Relaxed structures: Fm-3m Al(111) on I4/mcm Nb5Ge3(101)

8 cells of Al(111) on 1 of Nb5Ge3(101), with [2-31] along [1-1-1]; the film is strained by +4.3% and +1.1% in the plane and −2.0% along its normal. The learned potential PET-MAD placed the film on the substrate, for up to three pairs of terminations. DFT then relaxed up to 6 Å on each side of the interface, with the rest of the substrate held and the rest of the film rigid, and the same atoms of each slab alone.

The interface (48 Al, 18 Ge and 30 Nb atoms), relaxed in r2SCAN+rVV10:
96
Lattice="7.6284 0 0 0.8601 7.5797 0 0 0 40.32" pbc="T T F"
Nb 4.054 6.733 7.425
Ge 4.65 4.177 7.64
Ge 0.832 3.064 7.684
Nb 0.674 0.431 7.774
Nb 7.048 5.383 7.921
Ge 5.44 0.34 8.16
Nb 3.188 1.901 8.186
Nb 2.25 5.07 8.729
Nb 6.265 2.652 9.263
Nb 5.266 5.779 9.94
Ge 3.089 7.38 9.873
Nb 8.092 7.26 10.063
Ge 3.882 3.507 10.156
Nb 1.398 2.315 10.337
Ge 7.641 4.604 10.571
Nb 4.423 0.957 10.893
Nb 2.431 5.215 11.661
Ge 6.808 1.533 12.032
Nb 5.458 3.84 12.305
Ge 3.01 2.688 12.432
Nb 7.255 6.478 12.432
Nb 1.59 0.386 12.56
Ge 4.586 6.348 12.82
Nb 0.563 3.53 13.229
Nb 4.598 1.079 13.923
Ge 1.435 5.84 14.333
Nb 3.571 4.222 14.592
Ge 2.15 1.92 14.72
Nb 6.394 5.71 14.72
Nb 7.338 0.77 14.869
Ge 5.968 3.08 15.1
Nb 3.571 6.967 15.555
Nb 0.753 3.681 16.176
Ge 5.957 7.57 16.641
Nb 3.747 2.332 16.821
Ge 1.316 1.139 17.031
Nb 5.5 4.93 17.049
Nb 0.734 6.437 17.11
Ge 2.855 4.799 17.459
Nb 6.508 2.007 17.743
Nb 3.674 7.079 18.581
Ge 7.436 4.338 18.741
Nb 1.861 2.641 19.213
Ge 0.359 0.367 19.335
Ge 4.316 1.544 19.351
Nb 4.698 4.155 19.407
Nb 6.462 6.761 19.476
Nb 1.798 5.426 20.179
Al 6.55 2.24 20.604
Al 2.019 0.755 21.364
Al 4.158 5.971 21.357
Al 6.584 4.869 21.535
Al 3.719 3.185 21.637
Al 4.758 0.505 21.834
Al 1.076 3.267 21.815
Al 8.078 7.19 21.765
Al 1.981 5.536 23.265
Al 0.448 1.027 23.817
Al 5.308 1.948 23.921
Al 4.665 4.768 23.863
Al 3.961 7.526 23.881
Al 2.56 2.823 23.999
Al 7.368 3.834 23.98
Al 6.76 6.631 23.976
Al 6.391 0.658 26.145
Al 3.638 1.605 26.145
Al 0.885 2.552 26.145
Al 5.76 3.5 26.145
Al 3.007 4.447 26.145
Al 7.882 5.395 26.145
Al 5.129 6.342 26.145
Al 2.376 7.29 26.145
Al 4.766 0.342 28.397
Al 2.013 1.289 28.397
Al 6.888 2.237 28.397
Al 4.135 3.184 28.397
Al 1.382 4.132 28.397
Al 6.257 5.079 28.397
Al 3.504 6.027 28.397
Al 8.379 6.974 28.397
Al 3.127 0.045 30.643
Al 0.374 0.992 30.643
Al 5.25 1.94 30.643
Al 2.496 2.887 30.643
Al 7.372 3.835 30.643
Al 4.619 4.782 30.643
Al 1.865 5.73 30.643
Al 6.741 6.677 30.643
Al 6.37 0.686 32.923
Al 3.617 1.634 32.923
Al 0.864 2.581 32.923
Al 5.739 3.529 32.923
Al 2.986 4.476 32.923
Al 7.861 5.424 32.923
Al 5.108 6.371 32.923
Al 2.355 7.319 32.923

The slab of I4/mcm Nb5Ge3(101) alone (18 Ge and 30 Nb atoms), relaxed in r2SCAN+rVV10:
48
Lattice="7.6284 0 0 0.8601 7.5797 0 0 0 25.6" pbc="T T F"
Nb 4.054 6.733 6.656
Ge 0.832 3.064 6.915
Ge 4.65 4.177 6.872
Nb 0.674 0.431 7.005
Nb 7.048 5.383 7.152
Ge 5.44 0.34 7.391
Nb 3.188 1.901 7.418
Nb 2.25 5.07 7.96
Nb 6.265 2.652 8.494
Ge 3.089 7.38 9.104
Nb 5.266 5.779 9.172
Nb 8.092 7.26 9.294
Ge 3.882 3.507 9.388
Nb 1.398 2.315 9.568
Ge 7.641 4.604 9.803
Nb 4.423 0.957 10.124
Nb 2.431 5.215 10.893
Ge 6.808 1.533 11.263
Nb 5.458 3.84 11.536
Ge 3.01 2.688 11.664
Nb 7.255 6.478 11.664
Nb 1.59 0.386 11.791
Ge 4.586 6.348 12.051
Nb 0.563 3.53 12.46
Nb 4.598 1.079 13.154
Ge 1.435 5.84 13.564
Nb 3.571 4.222 13.824
Ge 2.15 1.92 13.951
Nb 6.394 5.71 13.951
Nb 7.333 0.779 14.083
Ge 5.975 3.085 14.379
Nb 3.598 6.98 14.733
Nb 0.759 3.648 15.469
Ge 6.006 7.572 15.834
Nb 3.757 2.295 16.058
Ge 1.287 1.1 16.254
Nb 5.579 4.922 16.352
Nb 0.773 6.435 16.423
Ge 2.941 4.827 16.511
Nb 6.537 1.945 17.139
Nb 3.765 7.128 17.679
Nb 2.006 2.681 18.205
Ge 7.363 4.232 18.222
Nb 6.63 6.79 18.473
Nb 4.465 4.196 18.63
Ge 4.357 1.552 18.738
Ge 0.494 0.447 18.815
Nb 1.943 5.457 18.966

The strained slab of Fm-3m Al(111) alone (48 Al atoms), relaxed in r2SCAN+rVV10:
48
Lattice="7.6284 0 0 0.8601 7.5797 0 0 0 25.6" pbc="T T F"
Al 4.728 0.365 7.192
Al 1.975 1.312 7.192
Al 6.85 2.26 7.192
Al 4.097 3.207 7.192
Al 1.344 4.154 7.192
Al 6.219 5.102 7.192
Al 3.466 6.049 7.192
Al 8.341 6.997 7.192
Al 3.094 0.058 9.436
Al 0.341 1.006 9.436
Al 5.216 1.953 9.436
Al 2.463 2.901 9.436
Al 7.338 3.848 9.436
Al 4.585 4.795 9.436
Al 1.832 5.743 9.436
Al 6.707 6.69 9.436
Al 6.346 0.687 11.674
Al 3.593 1.634 11.674
Al 0.84 2.582 11.674
Al 5.715 3.529 11.674
Al 2.962 4.477 11.674
Al 7.837 5.424 11.674
Al 5.084 6.371 11.674
Al 2.331 7.319 11.674
Al 4.721 0.371 13.926
Al 1.968 1.318 13.926
Al 6.843 2.266 13.926
Al 4.09 3.213 13.926
Al 1.337 4.161 13.926
Al 6.212 5.108 13.926
Al 3.459 6.056 13.926
Al 8.334 7.003 13.926
Al 3.082 0.074 16.172
Al 0.329 1.021 16.172
Al 5.204 1.969 16.172
Al 2.451 2.916 16.172
Al 7.326 3.864 16.172
Al 4.573 4.811 16.172
Al 1.82 5.759 16.172
Al 6.695 6.706 16.172
Al 6.325 0.716 18.452
Al 3.572 1.663 18.452
Al 0.819 2.61 18.452
Al 5.694 3.558 18.452
Al 2.941 4.505 18.452
Al 7.816 5.453 18.452
Al 5.063 6.4 18.452
Al 2.31 7.348 18.452

The interface (48 Al, 18 Ge and 30 Nb atoms), relaxed in r2SCAN+rVV10:
96
Lattice="7.6284 0 0 0.8601 7.5797 0 0 0 40.32" pbc="T T F"
Ge 0.877 3.004 7.339
Ge 4.639 4.242 7.541
Nb 0.444 0.417 7.6
Nb 7.16 5.327 7.686
Nb 3.206 1.926 7.92
Ge 5.341 0.264 8.093
Nb 2.182 5.063 8.471
Nb 6.329 2.614 8.962
Ge 3.129 7.363 9.522
Nb 5.304 5.778 9.756
Ge 3.91 3.507 9.896
Nb 8.129 7.268 9.862
Nb 1.449 2.316 10.053
Ge 7.654 4.577 10.326
Nb 4.422 0.959 10.647
Nb 2.441 5.213 11.386
Ge 6.816 1.545 11.79
Nb 5.469 3.845 12.046
Ge 3.026 2.689 12.184
Nb 7.253 6.492 12.168
Nb 1.59 0.386 12.303
Ge 4.586 6.348 12.563
Nb 0.563 3.53 12.972
Nb 4.598 1.079 13.666
Ge 1.435 5.84 14.076
Nb 3.571 4.222 14.336
Ge 2.15 1.92 14.463
Nb 6.394 5.71 14.463
Nb 7.331 0.768 14.59
Ge 5.968 3.082 14.865
Nb 3.561 6.987 15.266
Nb 0.749 3.68 15.95
Ge 5.964 7.547 16.344
Nb 3.747 2.305 16.561
Ge 1.294 1.173 16.814
Nb 5.52 4.918 16.818
Nb 0.749 6.462 16.886
Ge 2.91 4.787 17.083
Nb 6.484 1.933 17.507
Nb 3.753 7.096 18.159
Ge 7.306 4.219 18.592
Ge 4.31 1.498 19.07
Nb 1.858 2.679 19.062
Nb 6.582 6.756 19.125
Ge 0.497 0.402 19.273
Nb 4.565 4.116 19.303
Nb 1.865 5.491 19.494
Nb 6.505 2.101 20.409
Al 4.393 6.329 20.932
Al 7.6 4.677 21.265
Al 3.817 1.541 21.606
Al 2.709 4.167 21.615
Al 1.144 2.045 21.777
Al 6.841 7.339 21.815
Al 1.955 6.882 21.873
Al 5.239 3.87 21.958
Al 6.591 1.94 23.495
Al 1.183 3.837 23.947
Al 3.395 5.679 23.906
Al 4.498 0.068 24.004
Al 1.821 0.928 24.031
Al 3.876 2.89 24.026
Al 6.166 4.907 24.056
Al 8.178 6.709 24.064
Al 0.194 0.706 26.225
Al 5.069 1.653 26.225
Al 2.316 2.6 26.225
Al 7.191 3.548 26.225
Al 4.438 4.495 26.225
Al 1.685 5.443 26.225
Al 6.56 6.39 26.225
Al 3.807 7.338 26.225
Al 6.197 0.39 28.476
Al 3.444 1.337 28.476
Al 0.691 2.285 28.476
Al 5.566 3.232 28.476
Al 2.813 4.18 28.476
Al 7.688 5.127 28.476
Al 4.935 6.074 28.476
Al 2.182 7.022 28.476
Al 4.559 0.093 30.722
Al 1.806 1.04 30.722
Al 6.681 1.988 30.722
Al 3.928 2.935 30.722
Al 1.175 3.883 30.722
Al 6.05 4.83 30.722
Al 3.297 5.778 30.722
Al 8.172 6.725 30.722
Al 0.173 0.735 33.003
Al 5.048 1.682 33.003
Al 2.295 2.629 33.003
Al 7.171 3.577 33.003
Al 4.418 4.524 33.003
Al 1.664 5.472 33.003
Al 6.54 6.419 33.003
Al 3.787 7.367 33.003

The slab of I4/mcm Nb5Ge3(101) alone (18 Ge and 30 Nb atoms), relaxed in r2SCAN+rVV10:
48
Lattice="7.6284 0 0 0.8601 7.5797 0 0 0 25.92" pbc="T T F"
Ge 0.877 3.004 6.54
Ge 4.639 4.242 6.742
Nb 0.444 0.417 6.801
Nb 7.16 5.327 6.887
Nb 3.206 1.926 7.121
Ge 5.341 0.264 7.294
Nb 2.182 5.063 7.672
Nb 6.329 2.614 8.163
Ge 3.129 7.363 8.723
Nb 5.304 5.778 8.957
Ge 3.91 3.507 9.098
Nb 8.129 7.268 9.063
Nb 1.449 2.316 9.254
Ge 7.654 4.577 9.527
Nb 4.422 0.959 9.848
Nb 2.441 5.213 10.588
Ge 6.816 1.545 10.991
Nb 5.469 3.845 11.248
Ge 3.026 2.689 11.385
Nb 7.253 6.492 11.369
Nb 1.59 0.386 11.504
Ge 4.586 6.348 11.764
Nb 0.563 3.53 12.174
Nb 4.598 1.079 12.868
Ge 1.435 5.84 13.277
Nb 3.571 4.222 13.537
Ge 2.15 1.92 13.664
Nb 6.394 5.71 13.664
Nb 7.331 0.768 13.792
Ge 5.976 3.085 14.059
Nb 3.578 6.968 14.446
Nb 0.761 3.672 15.144
Ge 5.977 7.563 15.557
Nb 3.744 2.293 15.774
Ge 1.284 1.112 15.966
Nb 5.555 4.927 16.017
Nb 0.762 6.452 16.178
Ge 2.921 4.815 16.26
Nb 6.516 1.959 16.784
Nb 3.745 7.128 17.417
Nb 1.917 2.685 17.943
Ge 7.366 4.34 17.882
Nb 6.564 6.893 18.229
Nb 4.525 4.182 18.329
Ge 0.543 0.381 18.639
Ge 4.237 1.547 18.64
Nb 2.012 5.4 18.787
Nb 6.629 2.284 19.362

The interface (48 Al, 18 Ge and 30 Nb atoms), relaxed in r2SCAN+rVV10:
96
Lattice="7.6284 0 0 0.8601 7.5797 0 0 0 40.32" pbc="T T F"
Nb 6.143 2.37 7.158
Nb 4.055 6.797 7.82
Ge 0.91 3.072 7.949
Ge 4.607 4.26 7.902
Nb 0.635 0.473 8.227
Nb 7.085 5.298 8.338
Nb 3.274 1.92 8.593
Ge 5.484 0.276 8.652
Nb 2.271 5.077 9.147
Nb 6.289 2.666 9.749
Ge 3.114 7.385 10.296
Nb 5.274 5.745 10.387
Ge 3.887 3.501 10.584
Nb 8.115 7.254 10.552
Nb 1.42 2.322 10.743
Ge 7.681 4.617 11.013
Nb 4.432 0.94 11.355
Nb 2.449 5.221 12.103
Ge 6.825 1.535 12.485
Nb 5.458 3.84 12.744
Ge 3.01 2.688 12.871
Nb 7.255 6.478 12.871
Nb 1.59 0.386 12.999
Ge 4.586 6.348 13.259
Nb 0.563 3.53 13.668
Nb 4.598 1.079 14.362
Ge 1.435 5.84 14.772
Nb 3.561 4.218 15.032
Ge 2.127 1.905 15.153
Nb 6.388 5.718 15.184
Nb 7.312 0.761 15.293
Ge 5.961 3.084 15.556
Nb 3.566 6.973 15.998
Nb 0.734 3.687 16.646
Ge 5.106 0.01 17.055
Nb 3.726 2.326 17.267
Ge 1.276 1.149 17.465
Nb 5.501 4.923 17.507
Nb 8.35 6.446 17.546
Ge 2.846 4.804 17.855
Nb 6.498 2.023 18.237
Nb 3.694 7.084 18.892
Ge 7.471 4.346 19.262
Nb 1.809 2.569 19.64
Ge 0.388 0.232 19.813
Ge 4.329 1.525 19.772
Nb 4.639 4.149 19.832
Nb 6.45 6.752 19.845
Al 6.606 2.234 21.202
Al 3.349 5.868 21.665
Al 1.121 4.011 21.884
Al 1.751 1.051 21.956
Al 3.726 2.981 22.014
Al 6.061 4.956 21.995
Al 4.542 0.208 22.108
Al 8.123 6.773 22.064
Al 0.112 0.843 24.139
Al 7.145 3.645 24.128
Al 5.046 1.818 24.161
Al 2.231 2.713 24.227
Al 4.374 4.647 24.176
Al 1.675 5.526 24.17
Al 3.742 7.428 24.175
Al 6.511 6.489 24.277
Al 6.144 0.508 26.43
Al 3.391 1.456 26.43
Al 0.638 2.403 26.43
Al 5.513 3.351 26.43
Al 2.76 4.298 26.43
Al 7.635 5.246 26.43
Al 4.882 6.193 26.43
Al 2.129 7.141 26.43
Al 4.519 0.192 28.682
Al 1.766 1.14 28.682
Al 6.641 2.087 28.682
Al 3.888 3.035 28.682
Al 1.135 3.982 28.682
Al 6.01 4.93 28.682
Al 3.257 5.877 28.682
Al 8.132 6.825 28.682
Al 0.127 0.843 30.928
Al 5.002 1.79 30.928
Al 2.249 2.738 30.928
Al 7.125 3.685 30.928
Al 4.371 4.633 30.928
Al 1.618 5.58 30.928
Al 6.494 6.528 30.928
Al 3.74 7.475 30.928
Al 6.123 0.537 33.208
Al 3.37 1.485 33.208
Al 0.617 2.432 33.208
Al 5.492 3.38 33.208
Al 2.739 4.327 33.208
Al 7.614 5.274 33.208
Al 4.861 6.222 33.208
Al 2.108 7.169 33.208

The slab of I4/mcm Nb5Ge3(101) alone (18 Ge and 30 Nb atoms), relaxed in r2SCAN+rVV10:
48
Lattice="7.6284 0 0 0.8601 7.5797 0 0 0 25.92" pbc="T T F"
Nb 6.143 2.37 6.534
Nb 4.055 6.797 7.196
Ge 0.91 3.072 7.325
Ge 4.607 4.26 7.278
Nb 0.635 0.473 7.604
Nb 7.085 5.298 7.713
Ge 5.484 0.276 8.028
Nb 3.274 1.92 7.969
Nb 2.271 5.077 8.523
Nb 6.289 2.666 9.125
Ge 3.114 7.385 9.671
Nb 5.274 5.745 9.763
Nb 8.115 7.254 9.928
Ge 3.887 3.501 9.96
Nb 1.42 2.322 10.119
Ge 7.681 4.617 10.389
Nb 4.432 0.94 10.731
Nb 2.449 5.221 11.479
Ge 6.825 1.535 11.86
Nb 5.458 3.84 12.12
Ge 3.01 2.688 12.248
Nb 7.255 6.478 12.248
Nb 1.59 0.386 12.375
Ge 4.586 6.348 12.634
Nb 0.563 3.53 13.044
Nb 4.598 1.079 13.738
Ge 1.435 5.84 14.148
Nb 3.575 4.215 14.395
Ge 2.127 1.917 14.542
Nb 6.386 5.694 14.552
Nb 7.319 0.76 14.681
Ge 5.963 3.069 14.945
Nb 3.574 6.98 15.343
Nb 0.725 3.663 16.06
Ge 5.135 0.011 16.407
Nb 3.708 2.279 16.678
Ge 1.232 1.114 16.852
Nb 5.528 4.923 16.887
Nb 8.34 6.409 16.984
Ge 2.892 4.81 17.169
Nb 6.472 2.007 17.737
Nb 3.78 7.123 18.198
Ge 7.386 4.343 18.736
Nb 1.932 2.682 18.78
Nb 4.654 4.136 19.142
Nb 6.55 6.883 19.052
Ge 0.508 0.364 19.251
Ge 4.268 1.564 19.359
